Relaxed structures from a DFT study of a free-standing 0.57 nm diameter [001] nanowire of NiSi (Pnma); 12 atoms per repeat

They can include metastable forms, forms that only their symmetry keeps from distorting, and reference structures, such as a clean host or a free molecule. Many lattices were held, and may come from another functional.

A wire (6 Ni and 6 Si atoms), relaxed in PBEsol:
12
Lattice="5.5713 0 0 0 16.4 0 0 -8.2 14.2028" pbc="T F F"
Si 2.474 3.939 4.7
Ni 0.996 5.279 5.649
Ni 1.091 2.567 5.739
Ni 4.518 3.987 5.678
Si 3.155 5.593 6.407
Si 3.244 2.365 6.504
Si 0.455 3.929 7.363
Ni 1.631 5.791 8.041
Ni 3.807 4.147 8.111
Ni 1.842 2.384 8.16
Si 5.419 5.106 9.375
Si 2.011 4.115 9.49

A wire (6 Ni and 6 Si atoms), relaxed in r2SCAN:
12
Lattice="5.5713 0 0 0 16.4 0 0 -8.2 14.2028" pbc="T F F"
Si 2.479 3.939 4.724
Ni 0.993 5.275 5.645
Ni 4.507 3.983 5.707
Ni 1.08 2.569 5.753
Si 3.153 5.624 6.378
Si 3.241 2.337 6.486
Si 0.455 3.941 7.384
Ni 1.646 5.801 8.028
Ni 1.844 2.355 8.149
Ni 3.813 4.176 8.111
Si 5.44 5.102 9.398
Si 1.992 4.1 9.453

A wire (6 Ni and 6 Si atoms, net moment 0.8 μB), relaxed in r2SCAN:
12
Lattice="5.5713 0 0 0 16.4 0 0 -8.2 14.2028" pbc="T F F"
Si 2.479 3.937 4.711
Ni 0.993 5.274 5.646
Ni 1.081 2.571 5.749
Ni 4.509 3.981 5.706
Si 3.153 5.616 6.376
Si 3.243 2.341 6.482
Si 0.451 3.936 7.386
Ni 1.647 5.794 8.029
Ni 1.85 2.363 8.148
Ni 3.808 4.18 8.119
Si 5.439 5.107 9.395
Si 1.99 4.098 9.47
